Relaxed structures: Fm-3m Ca(100) on Im-3 IrP3(100)

4 cells of Ca(100) on 1 of IrP3(100), with [01-1] along [001]; the film is strained by +2.1% and +2.1% in the plane and −3.4% along its normal. The learned potential PET-MAD placed the film on the substrate, for up to three pairs of terminations. DFT then relaxed up to 6 Å on each side of the interface, with the rest of the substrate held and the rest of the film rigid, and the same atoms of each slab alone.

The interface (Ca20Ir24P72), relaxed in r2SCAN+rVV10:
116
Lattice="8.0195 0 0 0 8.0195 0 0 0 48" pbc="T T F"
P 8.014 2.872 6.638
P 8.017 5.144 6.633
P 2.932 0 7.3
P 5.08 0.001 7.3
P 4.004 2.99 7.549
P 4.005 5.03 7.552
Ir 1.95 2.015 8.071
Ir 6.06 2.014 8.073
Ir 1.949 6.005 8.071
Ir 6.061 6.006 8.074
P 8.017 1.093 8.908
P 1.126 4.01 8.942
P 6.882 4.009 8.942
P 8.016 6.927 8.904
P 2.884 1.181 10.014
P 5.126 1.181 10.015
P 2.885 6.838 10.015
P 5.126 6.838 10.017
P 0.001 1.115 11.232
P 1.169 4.01 11.166
P 6.849 4.011 11.165
P 0 6.907 11.232
Ir 2.005 2.005 12.036
Ir 6.015 2.005 12.036
Ir 2.005 6.015 12.036
Ir 6.015 6.015 12.036
P 2.841 0 12.926
P 5.178 0 12.926
P 4.01 2.895 12.872
P 4.01 5.125 12.872
P 1.115 2.841 14.041
P 6.904 2.841 14.041
P 1.115 5.178 14.041
P 6.904 5.178 14.041
P 2.841 0 15.156
P 5.178 0 15.156
P 4.01 2.895 15.209
P 4.01 5.125 15.209
Ir 2.005 2.005 16.046
Ir 6.015 2.005 16.046
Ir 2.005 6.015 16.046
Ir 6.015 6.015 16.046
P 0 1.115 16.882
P 1.169 4.01 16.935
P 6.851 4.01 16.935
P 0 6.904 16.882
P 2.895 1.169 18.05
P 5.125 1.169 18.05
P 2.895 6.851 18.05
P 5.125 6.851 18.05
P 0 1.115 19.219
P 1.169 4.01 19.166
P 6.851 4.01 19.166
P 0 6.904 19.219
Ir 2.005 2.005 20.055
Ir 6.015 2.005 20.055
Ir 2.005 6.015 20.055
Ir 6.015 6.015 20.055
P 2.841 0 20.945
P 5.178 0 20.945
P 4.01 2.895 20.892
P 4.01 5.125 20.892
P 1.115 2.841 22.06
P 6.904 2.841 22.06
P 1.115 5.178 22.06
P 6.904 5.178 22.06
P 2.841 0 23.175
P 5.178 0 23.175
P 4.01 2.895 23.229
P 4.01 5.125 23.229
Ir 2.005 2.005 24.065
Ir 6.015 2.005 24.065
Ir 2.005 6.015 24.065
Ir 6.015 6.015 24.065
P 0.003 1.118 24.873
P 0.003 6.902 24.873
P 1.174 4.01 24.978
P 6.858 4.01 24.982
P 5.107 1.145 26.043
P 5.107 6.873 26.046
P 2.866 1.158 26.082
P 2.867 6.861 26.084
P 0.001 1.134 27.213
P 1.159 4.013 27.229
P 0.002 6.889 27.213
P 6.894 4.014 27.259
Ir 6.013 1.948 27.998
Ir 6.015 6.078 28.005
Ir 2.007 2.002 28.098
Ir 2.007 6.022 28.103
P 4.064 2.989 28.398
P 4.066 5.04 28.428
P 2.832 0.006 29.103
P 5.22 0.008 29.117
Ca 7.998 8.012 29.89
Ca 6.656 4.01 30.152
P 1.202 2.85 30.34
P 1.215 5.166 30.333
Ca 3.812 1.909 30.891
Ca 3.816 6.168 30.912
Ca 1.476 4.072 32.972
Ca 1.733 0.1 33.447
Ca 5.796 0.097 33.485
Ca 5.541 4.098 33.751
Ca 3.662 2.1 36.126
Ca 7.671 2.1 36.126
Ca 3.662 6.11 36.126
Ca 7.671 6.11 36.126
Ca 1.655 0.091 38.803
Ca 5.665 0.091 38.803
Ca 1.655 4.1 38.803
Ca 5.665 4.1 38.803
Ca 3.662 2.093 41.427
Ca 7.672 2.093 41.427
Ca 3.662 6.102 41.427
Ca 7.672 6.102 41.427

The strained slab of Fm-3m Ca(100) alone (Ca20), relaxed in r2SCAN+rVV10:
20
Lattice="8.0195 0 0 0 8.0195 0 0 0 24" pbc="T T F"
Ca 3.714 2.125 6.714
Ca 7.724 2.096 6.714
Ca 3.733 6.135 6.713
Ca 7.744 6.107 6.714
Ca 1.715 0.111 9.319
Ca 5.725 0.11 9.319
Ca 1.717 4.122 9.318
Ca 5.727 4.122 9.316
Ca 3.722 2.121 11.986
Ca 7.732 2.121 11.986
Ca 3.722 6.131 11.986
Ca 7.732 6.131 11.986
Ca 1.716 0.112 14.663
Ca 5.726 0.112 14.663
Ca 1.716 4.122 14.663
Ca 5.726 4.122 14.663
Ca 3.723 2.114 17.287
Ca 7.733 2.114 17.287
Ca 3.723 6.124 17.287
Ca 7.733 6.124 17.287
